Relaxed point defects in CdMg2S3 (Cmc21)

Each is one defect in a periodic cell, named by the atoms that it adds and removes. Nearby atoms may have rearranged, and its site needn't be the most stable one. Unless it was free, the lattice is the bulk crystal's, which may come from another functional.

One S vacancy (Cd8Mg16S23, charge -2), relaxed in r2SCAN:
47
Lattice="0 7.0433 -6.571 0 7.0433 6.571 12.2033 0 0" pbc="T T T"
S 8.232 9.445 -4.157
S 10.051 5.873 -4.102
S 4.035 9.466 -4.132
S 6.095 5.804 -4.047
S 2.045 6.099 -4.031
Mg 10.355 8.271 -3.577
Mg 8.134 4.644 -3.305
Mg 3.987 4.803 -3.289
Cd 6.129 8.261 -3.323
Mg 1.861 8.554 -3.293
Cd 12.194 4.721 -3.219
S 10.194 8.165 -1.015
S 8.193 4.682 -0.852
S 8.187 11.677 -0.876
S 2.023 1.209 -0.79
S 6.04 1.272 -0.751
S 4.001 4.695 -0.841
S 2.098 8.164 -0.836
S 3.948 11.732 -0.814
S 0.026 4.582 -0.68
S 6.092 8.31 -0.743
S 12.178 11.916 -0.604
Mg 8.226 9.358 -0.118
Cd 0.023 9.458 -0.051
Cd 6.096 12.89 -0.06
Mg 3.979 2.384 -0.017
Mg 8.135 2.361 -0.048
Mg 10.26 5.844 -0.044
Mg 1.98 5.86 0.011
Cd 6.095 5.862 0.01
Mg 4.011 9.415 0.005
Mg 10.112 12.969 0.004
Mg 1.999 13.025 0.072
Cd 11.975 1.927 0.707
S 8.214 9.4 2.348
S 10.279 5.789 2.397
S 2.181 6.031 2.425
S 12.182 9.341 2.51
S 3.978 9.52 2.468
S 6.142 5.809 2.576
Mg 8.274 4.732 3.223
Mg 10.174 8.087 3.184
Cd 6.095 8.28 3.246
Mg 4.017 4.733 3.277
Mg 2.01 8.256 3.334
Cd 0.483 4.031 3.37
S 9.9 8.108 5.568

One interstitial S atom (Cd8Mg16S25, charge -2), loosely relaxed in r2SCAN:
49
Lattice="0 7.0433 -6.571 0 7.0433 6.571 12.2033 0 0" pbc="T T T"
S 2.117 6.045 -4.252
S 9.991 5.827 -4.186
S 8.233 9.414 -4.15
S 6.218 5.691 -4.108
S 4.445 9.185 -3.907
S 11.908 9.105 -3.825
Mg 2.09 8.468 -3.493
Cd 0.021 4.906 -3.367
Mg 4.068 4.852 -3.376
Mg 8.161 4.536 -3.256
Mg 9.958 8.039 -3.17
Cd 6.393 8.011 -3.117
S 4.067 4.705 -0.962
S 2.106 8.089 -0.957
S 3.954 11.671 -0.962
S 2.077 1.174 -0.859
S 10.131 1.129 -0.84
S 8.199 4.598 -0.807
S 12.134 4.818 -0.839
S 8.18 11.674 -0.845
S 0.003 11.782 -0.828
S 5.986 1.279 -0.727
S 10.031 8.137 -0.729
S 6.156 8.242 -0.589
Cd 0.065 9.312 -0.123
Mg 4.005 9.365 -0.131
Mg 2.039 12.95 -0.141
Cd 6.028 12.898 -0.107
Mg 10.165 12.902 -0.071
Mg 8.119 2.264 -0.027
Mg 10.137 5.835 0.042
Cd 6.095 5.784 0.05
Mg 8.149 9.413 0.109
Cd 0.031 2.391 0.187
Mg 3.911 2.469 0.232
Mg 2.055 5.737 0.161
S 2.1 3.587 1.564
S 4.03 9.617 2.337
S 10.139 5.861 2.483
S 2.143 6.443 2.54
S 8.177 9.295 2.54
S 12.134 9.495 2.467
S 6.036 5.743 2.594
Mg 3.83 4.596 3.079
Cd 0.205 4.689 3.122
Mg 8.138 4.654 3.27
Cd 5.936 8.209 3.282
Mg 10.233 8.181 3.283
Mg 2.035 8.622 3.334

S in place of one Mg atom (Cd8Mg15S25, charge +2), loosely relaxed in r2SCAN:
48
Lattice="0 7.0433 -6.571 0 7.0433 6.571 12.2033 0 0" pbc="T T T"
S 3.972 9.47 -4.176
S 2.115 5.897 -4.086
S 10.084 5.94 -4.13
S 8.191 9.453 -4.131
S 6.068 5.787 -3.988
S 12.186 9.346 -4.006
Mg 4.042 4.631 -3.359
Mg 8.162 4.69 -3.321
Cd 12.156 4.727 -3.336
Mg 1.969 8.179 -3.288
Cd 6.171 8.214 -3.312
Mg 10.136 8.22 -3.277
S 10.075 1.127 -0.867
S 8.214 4.654 -0.87
S 2.117 8.147 -0.855
S 6.097 1.236 -0.763
S 2.123 1.274 -0.77
S 12.18 4.788 -0.77
S 10.099 8.212 -0.837
S 6.063 8.268 -0.769
S 3.991 11.685 -0.849
S 8.187 11.72 -0.833
S 3.976 4.429 -0.711
S 0.03 11.863 -0.712
S 4.001 2.381 0.003
Mg 8.182 2.391 0.008
Mg 10.145 5.918 -0.015
Cd -0.001 9.393 -0.021
Mg 4.033 9.386 -0.007
Mg 8.139 9.411 -0.025
Cd 6.09 12.823 0.025
Mg 10.147 12.928 0.004
Cd 12.029 2.423 0.05
Mg 1.921 5.907 0.075
Cd 6.265 5.895 0.063
Mg 2.085 12.893 0.051
S 10.087 5.917 2.43
S 4.009 9.406 2.44
S 8.198 9.441 2.424
S 2.069 5.934 2.492
S 12.2 9.332 2.547
S 6.098 5.797 2.568
Mg 10.144 8.212 3.247
Mg 2.041 8.253 3.22
Cd 6.132 8.251 3.203
Mg 8.168 4.699 3.297
Cd 12.151 4.741 3.312
Mg 4.031 4.782 3.292

S in place of one Mg atom (Cd8Mg15S25, charge -2), loosely relaxed in r2SCAN:
48
Lattice="0 7.0433 -6.571 0 7.0433 6.571 12.2033 0 0" pbc="T T T"
S 6.096 5.659 -4.058
S 2.068 5.841 -4.134
S 10.101 5.867 -4.082
S 8.195 9.365 -4.082
S 3.994 9.348 -4.016
S 12.196 9.262 -4.003
Mg 3.981 4.529 -3.267
Mg 8.138 4.644 -3.266
Cd 6.021 8.118 -3.313
Mg 2.086 8.15 -3.26
Mg 10.148 8.174 -3.262
Cd 0.021 4.668 -3.226
S 4.266 5.708 -1.051
S 3.337 3.77 -0.966
S 2.045 1.038 -0.9
S 10.097 1.122 -0.783
S 8.243 4.591 -0.805
S 1.941 8.149 -0.804
S 10.064 8.153 -0.801
S 4 11.65 -0.826
S 8.246 11.699 -0.786
S 6.058 1.251 -0.656
S 12.087 4.738 -0.683
S 6.204 8.359 -0.732
S 12.189 11.802 -0.732
Mg 4.02 9.293 -0.13
Cd 0.088 2.26 -0.023
Mg 8.092 2.269 0.03
Mg 2.028 5.743 -0.049
Cd 12.149 9.387 0.03
Mg 2.068 12.916 -0.019
Cd 6.086 12.941 -0.039
Mg 10.172 12.927 0.035
Mg 10.117 5.868 0.055
Mg 8.18 9.44 0.067
Cd 6.386 5.958 0.204
S 4.021 9.308 2.316
S 2.127 5.836 2.412
S 10.1 5.869 2.503
S 8.213 9.377 2.508
S 12.186 9.274 2.584
S 6.141 5.756 2.685
Mg 4.053 4.561 3.29
Cd 0.049 4.664 3.271
Mg 2.079 8.153 3.281
Mg 8.174 4.602 3.351
Cd 6.058 8.238 3.441
Mg 10.155 8.168 3.353

S in place of one Mg atom (Cd8Mg15S25, charge -4), relaxed in r2SCAN:
48
Lattice="0 7.0433 -6.571 0 7.0433 6.571 12.2033 0 0" pbc="T T T"
S 6.094 5.68 -4.164
S 8.194 9.349 -4.187
S 3.812 9.366 -4.182
S 10.111 5.867 -4.139
S 2.045 5.835 -4.006
S 12.176 9.288 -4.01
Cd 5.905 8.179 -3.554
Mg 8.129 4.597 -3.397
Mg 10.13 8.177 -3.335
Mg 2.034 8.164 -3.212
Mg 4.076 4.652 -3.123
Cd 12.146 4.686 -3.096
S 8.465 4.268 -1.085
S 5.952 8.767 -1.098
S 2.016 1.11 -0.852
S 4.56 5.878 -0.877
S 10.174 8.158 -0.908
S 10.163 1.004 -0.801
S 3.564 3.953 -0.836
S 1.944 8.16 -0.764
S 8.311 11.478 -0.754
S 6.096 1.092 -0.676
S 3.814 11.691 -0.739
S 0.03 11.796 -0.692
S 12.089 4.86 -0.57
Cd 6.114 12.731 -0.212
Mg 8.127 2.158 -0.072
Cd 0.044 2.367 -0.034
Mg 2.155 5.784 -0.026
Mg 8.066 9.036 -0.011
Mg 3.943 9.364 -0.02
Mg 10.16 12.818 -0.005
Mg 9.825 5.904 0.066
Cd 12.136 9.389 0.061
Mg 2.002 13.024 0.104
Cd 6.987 6.354 0.364
S 8.176 9.327 2.424
S 4.018 9.372 2.424
S 10.095 5.823 2.549
S 2.124 5.882 2.457
S 12.156 9.295 2.624
S 6.025 5.609 2.908
Cd 0.041 4.701 3.295
Mg 2.072 8.181 3.336
Mg 10.096 8.151 3.337
Mg 3.964 4.48 3.388
Mg 8.124 4.55 3.375
Cd 6.081 8.113 3.392

S in place of one Mg atom (Cd8Mg15S25, charge +3, atomic moments summing to 0.7 μB), loosely relaxed in r2SCAN:
48
Lattice="0 7.0433 -6.571 0 7.0433 6.571 12.2033 0 0" pbc="T T T"
S 2.114 5.904 -4.087
S 10.103 5.934 -4.115
S 8.193 9.442 -4.125
S 6.106 5.803 -3.96
S 12.18 9.337 -3.998
S 3.997 9.417 -3.842
Mg 4.057 4.65 -3.432
Mg 8.193 4.693 -3.297
Cd 12.17 4.711 -3.347
Mg 10.136 8.207 -3.259
Mg 1.942 8.157 -3.235
Cd 6.191 8.225 -3.242
S 9.994 1.115 -0.858
S 2.388 1.355 -0.865
S 8.252 4.646 -0.854
S 5.772 1.378 -0.813
S 4.053 4.325 -0.825
S 12.192 4.769 -0.784
S 2.094 8.087 -0.809
S 10.127 8.225 -0.825
S 3.998 11.686 -0.835
S 8.208 11.728 -0.832
S 6.103 8.25 -0.705
S 0.05 11.888 -0.703
S 4.064 2.326 -0.159
Mg 4.024 9.354 -0.087
Mg 8.141 2.422 0.041
Mg 10.18 5.937 -0.011
Cd 0.012 9.412 0.004
Mg 8.182 9.413 -0.011
Mg 10.164 12.927 0.033
Cd 11.834 2.498 0.121
Mg 1.948 5.826 0.082
Cd 6.315 5.873 0.081
Cd 6.103 12.628 0.118
Mg 2.108 12.877 0.075
S 4.016 9.445 2.349
S 10.109 5.904 2.43
S 8.216 9.448 2.446
S 2.091 5.9 2.488
S 6.118 5.788 2.584
S 0.002 9.313 2.574
Cd 6.11 8.258 2.981
Mg 2.083 8.243 3.062
Mg 8.195 4.693 3.293
Cd 12.164 4.735 3.326
Mg 4.052 4.776 3.312
Mg 10.151 8.19 3.254

S in place of one Mg atom (Cd8Mg15S25, charge +1, atomic moments summing to 0.7 μB), loosely relaxed in r2SCAN:
48
Lattice="0 7.0433 -6.571 0 7.0433 6.571 12.2033 0 0" pbc="T T T"
S 2.107 5.939 -4.104
S 10.091 5.921 -4.129
S 8.231 9.432 -4.131
S 6.109 5.771 -3.99
S 0.014 9.332 -4.003
S 4.028 9.441 -3.977
Mg 4.051 4.645 -3.436
Mg 8.169 4.659 -3.306
Cd 12.184 4.74 -3.325
Cd 6.174 8.212 -3.315
Mg 10.162 8.208 -3.283
Mg 2.041 8.22 -3.237
S 10.092 1.113 -0.863
S 2.053 1.317 -0.888
S 3.862 4.551 -0.855
S 8.209 4.628 -0.854
S 12.161 4.791 -0.758
S 2.091 8.173 -0.799
S 10.109 8.194 -0.84
S 4.011 11.721 -0.788
S 8.213 11.669 -0.839
S 6.153 1.195 -0.744
S 6.083 8.222 -0.75
S 0.045 11.889 -0.723
Mg 8.15 2.334 -0.003
Cd 12.034 2.409 0.046
S 3.639 2.59 -0.005
Cd 6.203 5.828 0.047
Mg 10.124 5.903 -0.007
Mg 4.064 9.393 -0.034
Mg 8.137 9.376 -0.017
Cd 12.185 9.425 -0.023
Cd 6.149 12.889 0.012
Mg 10.143 12.913 -0.003
Mg 2.101 12.958 0.032
Mg 1.923 5.914 0.065
S 10.089 5.91 2.439
S 4.05 9.398 2.412
S 8.206 9.417 2.423
S 2.096 5.908 2.489
S 12.197 9.341 2.539
S 6.094 5.773 2.556
Mg 2.066 8.251 3.133
Mg 4.052 4.722 3.347
Mg 8.158 4.675 3.29
Cd 12.168 4.732 3.296
Cd 6.147 8.219 3.311
Mg 10.148 8.208 3.257

S in place of one Mg atom (Cd8Mg15S25, charge -1, atomic moments summing to 0.6 μB), loosely relaxed in r2SCAN:
48
Lattice="0 7.0433 -6.571 0 7.0433 6.571 12.2033 0 0" pbc="T T T"
S 6.112 5.722 -4.06
S 2.09 5.837 -4.103
S 10.107 5.874 -4.099
S 3.996 9.388 -4.079
S 8.207 9.386 -4.093
S 12.202 9.267 -3.993
Cd 6.029 8.187 -3.351
Mg 4.041 4.567 -3.346
Cd 0.002 4.663 -3.274
Mg 8.145 4.657 -3.292
Mg 2.103 8.175 -3.302
Mg 10.149 8.174 -3.268
S 4.208 5.357 -0.983
S 2.016 1.015 -0.856
S 3.182 3.539 -0.876
S 10.068 1.12 -0.806
S 8.236 4.614 -0.824
S 2.041 8.148 -0.827
S 10.081 8.148 -0.81
S 6.169 8.312 -0.75
S 4.016 11.669 -0.808
S 8.205 11.714 -0.792
S 5.998 1.338 -0.671
S 12.163 4.728 -0.71
S 12.188 11.775 -0.713
Mg 4.055 9.343 -0.076
Cd 0.024 2.247 0.006
Mg 8.077 2.295 0.021
Mg 10.153 5.854 0.028
Cd 12.182 9.347 0.015
Mg 8.17 9.432 0.031
Mg 2.061 12.873 0.015
Mg 10.159 12.918 0.018
Cd 6.076 13.01 -0.046
Mg 1.983 5.857 0.06
Cd 6.424 6.001 0.225
S 4.03 9.328 2.365
S 2.125 5.85 2.471
S 10.108 5.868 2.478
S 8.222 9.392 2.475
S 0.007 9.265 2.571
S 6.133 5.774 2.681
Mg 4.059 4.571 3.313
Mg 8.179 4.621 3.342
Cd 0.027 4.664 3.294
Mg 2.085 8.165 3.316
Mg 10.159 8.17 3.323
Cd 6.107 8.249 3.427

S in place of one Cd atom (Cd7Mg16S25, charge +4), relaxed in r2SCAN:
48
Lattice="0 7.0433 -6.571 0 7.0433 6.571 12.2033 0 0" pbc="T T T"
S 2.076 5.859 -4.073
S 10.129 5.861 -4.071
S 4.008 9.462 -4.098
S 8.193 9.465 -4.099
S 6.101 5.842 -4.002
Cd 0 4.632 -3.484
Mg 4.108 4.668 -3.314
Mg 8.096 4.672 -3.311
Mg 2.224 8.117 -3.296
Mg 9.976 8.119 -3.293
Cd 6.101 8.247 -3.241
S 4.03 4.657 -0.876
S 8.168 4.661 -0.873
S 2.067 8.129 -0.881
S 10.127 8.13 -0.877
S 6.096 1.226 -0.771
S 12.199 11.729 -0.791
S 3.971 11.775 -0.807
S 8.226 11.776 -0.801
S 1.689 1.334 -0.661
S 10.506 1.332 -0.662
S 6.099 8.355 -0.715
S 12.198 4.228 -0.601
S 12.201 2.295 0.036
Cd 6.097 5.927 -0.025
Cd 12.198 9.29 -0.047
Mg 4.039 9.437 -0.019
Mg 8.159 9.439 -0.014
Mg 4.238 2.498 0.098
Mg 7.952 2.501 0.098
Mg 2.267 5.91 0.076
Mg 9.927 5.915 0.087
Mg 1.99 12.744 0.097
Mg 10.209 12.751 0.097
Cd 6.096 12.897 0.052
S -0.001 2.278 2.091
S 4.004 9.43 2.447
S 6.1 5.789 2.52
S 2.135 5.922 2.488
S 10.063 5.926 2.498
S 12.202 9.277 2.499
S 8.199 9.432 2.452
Mg 2.058 8.256 3.105
Mg 10.144 8.259 3.121
Cd 6.1 8.208 3.225
Mg 4.106 4.701 3.338
Mg 8.094 4.701 3.344
Cd 12.202 4.977 3.286

S in place of one Cd atom (Cd7Mg16S25, charge +2), loosely relaxed in r2SCAN:
48
Lattice="0 7.0433 -6.571 0 7.0433 6.571 12.2033 0 0" pbc="T T T"
S 2.057 5.869 -4.084
S 10.142 5.865 -4.088
S 4.018 9.459 -4.106
S 8.185 9.456 -4.118
S 6.1 5.814 -4.024
Cd 12.2 4.616 -3.356
Mg 10.04 8.154 -3.352
Mg 4.077 4.675 -3.306
Mg 8.123 4.671 -3.308
Mg 2.163 8.156 -3.34
Cd 6.105 8.231 -3.263
S 8.185 4.649 -0.859
S 4.015 4.656 -0.856
S 2.036 8.147 -0.902
S 10.164 8.141 -0.911
S 6.091 1.215 -0.772
S 10.058 1.156 -0.751
S 3.973 11.716 -0.815
S 8.219 11.703 -0.821
S 2.118 1.183 -0.733
S 6.096 8.309 -0.723
S 12.197 11.772 -0.75
S 0.011 4.516 -0.571
Mg 4.143 2.405 0.037
Mg 8.059 2.39 0.022
Cd 6.103 5.873 -0.01
Mg 10.027 5.893 0.041
Cd 12.197 9.341 0.046
Mg 4.022 9.395 -0.027
Mg 8.176 9.385 -0.03
Mg 2.029 12.878 0.039
Cd 6.101 12.871 0
Mg 10.156 12.877 0.032
S 0.011 2.431 0.051
Mg 2.179 5.903 0.052
S 0.008 2.397 2.146
S 3.988 9.435 2.428
S 8.207 9.431 2.423
S 6.101 5.801 2.54
S 2.136 5.944 2.479
S 10.066 5.934 2.467
S 12.194 9.242 2.599
Cd 6.098 8.245 3.233
Mg 4.085 4.701 3.324
Mg 8.117 4.696 3.317
Cd 12.202 4.964 3.311
Mg 2.09 8.244 3.319
Mg 10.097 8.231 3.32

S in place of one Cd atom (Cd7Mg16S25, charge +1, atomic moments summing to 0.6 μB), loosely relaxed in r2SCAN:
48
Lattice="0 7.0433 -6.571 0 7.0433 6.571 12.2033 0 0" pbc="T T T"
S 2.054 5.887 -4.074
S 10.137 5.884 -4.079
S 4.018 9.449 -4.139
S 8.173 9.451 -4.14
S 6.096 5.799 -4.04
Mg 2.109 8.212 -3.374
Mg 10.081 8.208 -3.386
Cd 12.196 4.624 -3.338
Mg 4.063 4.674 -3.311
Mg 8.13 4.671 -3.315
Cd 6.096 8.225 -3.292
S 3.997 4.62 -0.862
S 8.19 4.623 -0.865
S 2.045 8.163 -0.918
S 10.152 8.157 -0.926
S 2.188 1.043 -0.812
S 10.027 1.061 -0.803
S 6.103 1.212 -0.77
S 3.991 11.661 -0.828
S 8.206 11.663 -0.827
S 6.098 8.251 -0.739
S 12.198 11.759 -0.706
S 12.196 4.708 -0.498
Mg 4.081 2.323 -0.017
Mg 8.125 2.326 -0.018
Cd 6.093 5.808 -0.014
Mg 2.178 5.919 0.032
Mg 10.007 5.918 0.035
Mg 4.04 9.362 -0.035
Mg 8.16 9.362 -0.038
Mg 2.055 12.867 0.027
Cd 6.098 12.867 -0.031
Mg 10.14 12.88 0.02
Cd 12.196 9.331 0.058
S 0.073 2.707 0.228
S 12.199 2.509 2.338
S 3.991 9.432 2.413
S 8.207 9.429 2.411
S 6.097 5.8 2.541
S 2.143 5.936 2.457
S 10.054 5.938 2.46
S 12.199 9.251 2.608
Cd 6.098 8.248 3.247
Mg 4.076 4.687 3.309
Mg 8.121 4.688 3.309
Mg 2.102 8.219 3.34
Cd 12.201 5.004 3.365
Mg 10.095 8.221 3.351

Mg in place of one S atom (Cd8Mg17S23, charge +2), relaxed in r2SCAN:
48
Lattice="0 7.0433 -6.571 0 7.0433 6.571 12.2033 0 0" pbc="T T T"
S 8.388 9.521 -4.208
S 2.107 5.912 -4.062
S 4.07 9.411 -4.072
S 10.174 6.057 -4.014
S 6.168 5.773 -3.948
Mg 4.085 4.65 -3.26
Cd 0.003 4.775 -3.26
Cd 6.179 8.21 -3.278
Mg 8.245 4.71 -3.224
Mg 10.341 8.375 -3.188
Mg 2.254 8.134 -3.138
Cd 0.192 2.224 -0.955
S 2.279 1.01 -0.848
S 6.023 1.16 -0.75
S 4.006 4.649 -0.808
S 10.193 8.411 -0.777
S 4.036 11.616 -0.784
S 8.248 11.781 -0.785
S 10.112 1.193 -0.717
S 8.321 4.623 -0.736
S 2.088 8.098 -0.721
S 6.215 8.27 -0.734
S 0.034 11.792 -0.711
S 12.079 4.708 -0.578
Mg 7.976 2.275 -0.097
Mg 10.089 6.182 -0.054
Mg 4.083 2.376 0.046
Cd 6.123 5.827 0.02
Mg 4.118 9.32 0.008
Mg 2.094 12.826 0.038
Mg 2.046 5.774 0.133
Mg 8.164 9.505 0.07
Cd 6.093 12.828 0.062
Mg 10.226 12.921 0.088
Cd 0.127 9.45 0.19
Mg 10.403 3.585 1.162
S 10.147 5.812 2.402
S 4 9.402 2.444
S 8.256 9.44 2.522
S 1.986 5.688 2.551
S 6.084 5.794 2.566
S 0.053 9.28 2.789
Cd 0.093 3.932 3.321
Mg 4.052 4.677 3.342
Mg 2.174 8.005 3.25
Mg 10.132 8.115 3.314
Cd 6.104 8.244 3.254
Mg 8.124 4.768 3.351

Mg in place of one S atom (Cd8Mg17S23, charge +4), relaxed in r2SCAN:
48
Lattice="0 7.0433 -6.571 0 7.0433 6.571 12.2033 0 0" pbc="T T T"
Mg 6.109 8.251 -4.859
S 8.047 9.426 -4.157
S 2.009 5.952 -4.114
S 10.011 6.005 -4.104
S 0.049 9.465 -4.11
S 6.115 6.041 -3.979
Mg 10.224 8.352 -3.538
Mg 8.148 4.662 -3.358
Cd 12.083 4.707 -3.322
Mg 4.011 4.912 -3.288
Mg 1.527 7.988 -3.03
Cd 7.576 7.47 -2.186
Mg 3.982 2.369 -1.262
S 2.019 1.079 -0.964
S 9.92 8.198 -1.023
S 3.926 4.716 -0.861
S 8.075 4.853 -0.895
S 10.115 1.186 -0.774
S 12.119 4.831 -0.793
S 8.222 11.676 -0.774
S 6.069 1.266 -0.653
S 2.019 8.215 -0.73
S 12.108 11.844 -0.75
S 3.901 11.704 -0.637
S 6.069 8.292 -0.341
Mg 8.216 2.51 -0.204
Cd 6.111 12.766 -0.154
Cd 0.043 2.414 -0.107
Cd 12.078 9.445 -0.051
Mg 1.954 5.86 -0.02
Mg 10.118 5.935 -0.013
Mg 1.893 12.966 0.042
Mg 10.119 12.985 0.029
Mg 3.945 9.404 0.132
Cd 5.926 5.749 0.186
Mg 8.184 9.468 0.202
S 1.984 5.93 2.404
S 9.975 5.914 2.418
S 12.028 9.36 2.464
S 8.214 9.417 2.61
S 5.993 5.668 2.721
S 3.951 9.5 2.686
Cd 6.117 8.16 2.851
Mg 1.809 8.221 3.164
Cd 12.077 4.819 3.298
Mg 8.131 4.678 3.371
Mg 10.146 8.137 3.373
Mg 3.849 5.238 3.635

Mg in place of one S atom (Cd8Mg17S23, charge -2), relaxed in r2SCAN:
48
Lattice="0 7.0433 -6.571 0 7.0433 6.571 12.2033 0 0" pbc="T T T"
S 10.048 5.946 -4.058
S 3.986 9.365 -4.055
S 8.192 9.411 -4.118
S 6.061 5.777 -4.018
S 2.194 5.902 -3.93
Mg 10.441 8.398 -3.526
Cd 0.003 4.746 -3.269
Mg 8.111 4.711 -3.3
Cd 6.106 8.224 -3.281
Mg 4.082 4.623 -3.16
Mg 1.853 8.309 -3.165
Mg 0.652 11.12 -2.75
S 10.201 8.351 -1.049
S 10.041 1.057 -0.945
S 8.166 4.639 -0.873
S 8.222 11.693 -0.879
S 2.184 1.099 -0.793
S 3.997 11.63 -0.768
S 6.141 1.231 -0.697
S 4.017 4.607 -0.718
S 12.137 4.812 -0.704
S 2.222 8.032 -0.666
S 6.159 8.254 -0.696
S 0.066 11.904 -0.495
Mg 10.1 6.063 -0.263
Mg 8.225 9.393 -0.062
Mg 8.237 2.33 -0.005
Cd 0.135 9.366 -0.029
Cd 6.12 12.855 -0.023
Mg 10.131 12.952 0.038
Mg 4.078 2.3 0.075
Mg 1.993 5.761 0.139
Cd 6.117 5.819 0.077
Mg 4.105 9.335 0.087
Mg 2.144 12.966 0.195
Cd 0.083 1.314 0.91
Cd 11.125 3.819 1.705
S 9.751 6.197 2.134
S 8.166 9.505 2.39
S 0.029 9.331 2.543
S 4.021 9.385 2.535
S 2.037 5.832 2.597
S 6.043 5.756 2.632
Mg 8.191 4.717 3.221
Mg 10.135 8.274 3.24
Mg 4.007 4.621 3.332
Cd 6.163 8.214 3.312
Mg 2.029 8.155 3.353

Mg in place of one S atom (Cd8Mg17S23, charge -4), loosely relaxed in r2SCAN:
48
Lattice="0 7.0433 -6.571 0 7.0433 6.571 12.2033 0 0" pbc="T T T"
S 6.237 5.576 -4.288
Mg 5.507 9.148 -4.222
S 10.135 5.973 -4.142
S 1.983 6.117 -4.136
S 8.167 9.345 -4.123
S 0.079 9.344 -3.998
Mg 2.659 8.559 -3.575
Mg 4.028 4.906 -3.509
Cd 0.036 4.748 -3.305
Mg 8.202 4.737 -3.27
Mg 10.184 8.268 -3.325
Cd 5.043 7.408 -2.176
S 6.088 1.272 -1.101
S 3.822 4.691 -1.063
S 1.913 1.183 -1.021
S 10.118 8.228 -0.869
S 2.141 8.293 -0.942
S 8.276 11.697 -0.901
S 10.053 1.185 -0.789
S 8.192 4.724 -0.848
S 12.188 11.896 -0.779
S 12.137 4.857 -0.713
S 3.876 11.863 -0.739
Cd 6.105 13.001 -0.223
Mg 3.958 2.287 -0.084
Mg 2.045 5.984 -0.119
Cd 0.051 9.424 -0.081
Mg 7.983 2.413 -0.04
Cd 12.169 2.412 0.04
Mg 10.068 5.94 -0.004
S 6.142 8.283 0.024
Mg 8.192 9.469 0.049
Mg 4.079 9.552 -0.033
Mg 10.135 12.96 -0.008
Mg 1.983 13.096 0.037
Cd 5.831 4.37 0.706
S 2.143 5.93 2.339
S 3.815 9.612 2.411
S 10.063 5.903 2.456
S 12.167 9.327 2.49
S 8.455 9.534 2.476
Cd 6.107 8.391 2.783
S 6.022 5.873 2.86
Mg 2.02 8.221 3.14
Mg 8.05 4.625 3.233
Cd 0.056 4.755 3.202
Mg 10.2 8.179 3.343
Mg 4.005 4.445 3.368

Mg in place of one S atom (Cd8Mg17S23, charge +3, atomic moments summing to 0.3 μB), relaxed in r2SCAN:
48
Lattice="0 7.0433 -6.571 0 7.0433 6.571 12.2033 0 0" pbc="T T T"
S 8.347 9.533 -4.242
S 2.126 5.847 -4.054
S 4.09 9.409 -4.09
S 10.157 5.97 -3.99
S 6.182 5.765 -3.944
Mg 4.122 4.61 -3.268
Cd 6.175 8.197 -3.289
Cd 0.022 4.746 -3.224
Mg 8.219 4.655 -3.205
Mg 10.07 8.223 -3.17
Mg 2.478 7.986 -3.077
Cd 0.202 2.214 -0.953
S 2.279 1.004 -0.858
S 5.989 1.118 -0.764
S 4.031 4.64 -0.823
S 6.235 8.255 -0.752
S 10.207 8.445 -0.799
S 4.032 11.6 -0.78
S 8.249 11.773 -0.773
S 10.108 1.215 -0.688
S 8.36 4.607 -0.708
S 2.107 8.101 -0.719
S 0.018 11.837 -0.644
S 12.097 4.703 -0.549
Mg 7.923 2.247 -0.146
Mg 10.133 6.206 -0.105
Mg 4.081 2.372 0.031
Cd 6.132 5.823 0.016
Mg 4.149 9.311 0.007
Mg 2.08 5.774 0.094
Mg 8.159 9.501 0.083
Mg 2.127 12.836 0.056
Cd 6.086 12.803 0.073
Mg 10.182 12.941 0.125
Cd 0.154 9.454 0.164
Mg 10.27 3.584 1.027
S 10.109 5.829 2.387
S 4.041 9.391 2.427
S 2.07 5.746 2.515
S 8.234 9.409 2.528
S 6.09 5.76 2.55
S 0.054 9.262 2.772
Mg 2.208 8.058 3.246
Cd 6.099 8.19 3.251
Mg 10.123 8.156 3.336
Cd 0.001 4.586 3.397
Mg 4.083 4.652 3.365
Mg 8.096 4.748 3.384

Mg in place of one S atom (Cd8Mg17S23, charge +1, atomic moments summing to 0.5 μB), relaxed in r2SCAN:
48
Lattice="0 7.0433 -6.571 0 7.0433 6.571 12.2033 0 0" pbc="T T T"
S 10.177 5.939 -4.109
S 4.11 9.433 -4.086
S 6.122 5.821 -4.006
S 2.066 5.95 -4.024
Mg 10.338 8.233 -3.36
Mg 4.051 4.693 -3.256
Mg 8.184 4.704 -3.324
Cd 6.24 8.264 -3.315
Cd 0.007 4.669 -3.192
Mg 2.25 8.192 -3.114
Cd 0.64 10.765 -3.022
S 10.04 1.029 -0.909
S 8.213 4.653 -0.871
S 10.207 8.365 -0.941
S 8.184 11.719 -0.853
S 2.153 1.072 -0.764
S 3.964 4.646 -0.808
S 6.176 8.282 -0.764
S 4.005 11.64 -0.791
S 6.073 1.226 -0.744
S 2.139 8.086 -0.69
S 0.047 11.782 -0.671
S 12.065 4.689 -0.582
Mg 10.049 6.115 -0.189
Mg 8.12 2.311 -0.139
Mg 4.067 2.364 0.028
Cd 6.084 5.832 -0.032
Mg 8.186 9.438 -0.024
Cd 6.083 12.875 0.003
Mg 10.171 12.852 -0.018
Cd 0.014 2.001 0.076
Mg 1.996 5.775 0.131
Mg 4.111 9.349 0.052
Mg 2.081 12.866 0.083
Cd 0.109 9.395 0.152
Mg 10.705 3.782 1.538
S 8.449 2.522 2.334
S 10.02 5.927 2.288
S 8.248 9.446 2.423
S 6.055 5.839 2.528
S 3.983 9.425 2.495
S 2.025 5.773 2.561
S 0.046 9.283 2.674
Mg 10.172 8.172 3.241
Mg 4.064 4.702 3.324
Mg 8.092 4.814 3.291
Mg 2.08 8.093 3.337
Cd 6.124 8.282 3.257
